Computed properties of CaCo3CuB (P6/mmm)

This crystal was derived from CaNi3CuB (P6/mmm; itself a constructed crystal) by replacing Ni by Co.

How was it computed?
Structure relaxed by PBEsol in the program VASP. Also run on that structure: r2SCAN+SOC (VASP). Relaxed separately: the machine-learned potential SevenNet-0.

Computing times, on virtual CPUs of a shared AMD EPYC server
Method | k-points | One run
PBEsol (VASP) | 7×7×5 | not given
r2SCAN+SOC (VASP) | 7×7×5 | not given
SevenNet-0 | n/a | under 1 s on 1 CPU
PBEsol+DMFT (w2dynamics) | 10×10×6 | 12 min on 8 CPUs
One run is the wall time to compute the 12-atom cell from scratch, at fixed geometry with those k-points, plus any analysis of its bands, orbitals and charges, which differs between methods. DMFT's k-points and times are for primitive cells, which can have fewer atoms, and one run covers its bands and all the iterations of its loop.

The density of states is a broadened average over interpolated bands, and can be 20% or more from the value at the Fermi level itself. Bulk CaCo3CuB was computed with parallel spins. At its relaxed geometry under PBEsol, one antiparallel start ends about 20 meV per magnetic atom higher, and no other order was tried.

Where are the atoms?
The crystal is hexagonal, P6/mmm (No. 191), with a = 4.992 Å, c = 6.802 Å. Its sites are B 2d (1/3, 2/3, 1/2); Ca 1a (0, 0, 0), 1b (0, 0, 1/2); Co 6i (0, 1/2, 0.296); Cu 2c (1/3, 2/3, 0).

What does the calculation predict?
Property | PBEsol | r2SCAN+SOC | SevenNet-0
Formation energy (eV/atom) | −0.107 | n/a | −0.174
Spin moment per atom (μB) | 0.41 | 0.46 | n/a
Volume per atom (Å³) | 12.23 | n/a | 12.80
Bulk modulus (GPa) | n/a | n/a | 137
Density of states within 0.4 eV of E_F (states/eV per atom) | 1.11 | 0.74 | n/a

It has no band gap in PBEsol, and the states at the Fermi level are mainly Co d. Dynamical mean-field theory (PBEsol+DMFT in w2dynamics; U = 7.3 eV and J = 0.88 eV on Co d) describes the paramagnet at 600 K. Such results depend on U and J. The paramagnet is a Fermi liquid. It has a mass enhancement of 2.0 and no large unscreened d moment.

What is known of its stability?
At 0 K, SevenNet-0 finds no imaginary vibration in a supercell of 48 atoms.